Relaxed structures: Fd-3m C(110) on F-43m DyNiSb(110)

3 cells of C(110) on 1 of DyNiSb(110), with [1-1-2] along [1-10]; the film is strained by +2.1% and +2.1% in the plane and −0.2% along its normal. The learned potential PET-MAD placed the film on the substrate, for up to three pairs of terminations. DFT then relaxed up to 6 Å on each side of the interface, with the rest of the substrate held and the rest of the film rigid, and the same atoms of each slab alone.

The strained slab of Fd-3m C(110) alone (C66H6), relaxed in r2SCAN+rVV10:
72
Lattice="4.4503 0 0 0 6.2937 0 0 0 26.88" pbc="T T F"
C 0.925 0.226 6.824
C 2.214 0.889 6.823
C 2.408 2.325 6.824
C 3.698 2.986 6.823
C 3.89 4.422 6.822
C 0.729 5.084 6.822
C 3.081 0.274 7.854
C 0.053 0.842 7.852
C 0.116 2.372 7.854
C 1.538 2.941 7.853
C 1.599 4.471 7.853
C 3.022 5.038 7.853
C 0.828 0.295 9.148
C 2.306 0.824 9.149
C 2.312 2.393 9.149
C 3.79 2.921 9.148
C 3.796 4.49 9.149
C 0.823 5.019 9.148
C 3.05 0.298 10.398
C 0.084 0.822 10.398
C 0.084 2.396 10.398
C 1.568 2.92 10.398
C 1.567 4.494 10.398
C 3.051 5.018 10.398
C 0.825 0.298 11.653
C 2.31 0.822 11.654
C 2.309 2.396 11.653
C 3.793 2.92 11.654
C 3.792 4.494 11.653
C 0.826 5.018 11.654
C 3.05 0.298 12.909
C 0.084 0.822 12.909
C 0.084 2.396 12.909
C 1.568 2.92 12.909
C 1.567 4.494 12.909
C 3.051 5.018 12.909
C 0.825 0.298 14.165
C 2.31 0.822 14.165
C 2.309 2.396 14.165
C 3.793 2.92 14.165
C 3.792 4.494 14.165
C 0.826 5.018 14.165
C 3.05 0.298 15.42
C 0.084 0.822 15.42
C 0.084 2.396 15.42
C 1.568 2.92 15.42
C 1.567 4.494 15.42
C 3.051 5.018 15.42
C 0.825 0.298 16.67
C 2.31 0.822 16.671
C 2.308 2.396 16.67
C 3.793 2.92 16.671
C 3.792 4.494 16.67
C 0.826 5.018 16.671
C 3.055 0.295 17.924
C 0.081 0.825 17.924
C 0.088 2.393 17.924
C 1.564 2.922 17.924
C 1.571 4.491 17.924
C 3.048 5.02 17.924
C 0.846 0.284 19.141
C 2.29 0.836 19.142
C 2.33 2.382 19.141
C 3.773 2.934 19.142
C 3.813 4.48 19.141
C 0.806 5.032 19.142
H 2.773 0.496 20.062
H 0.363 0.626 20.06
H 4.256 2.594 20.062
H 1.846 2.724 20.06
H 1.29 4.691 20.062
H 3.329 4.822 20.06
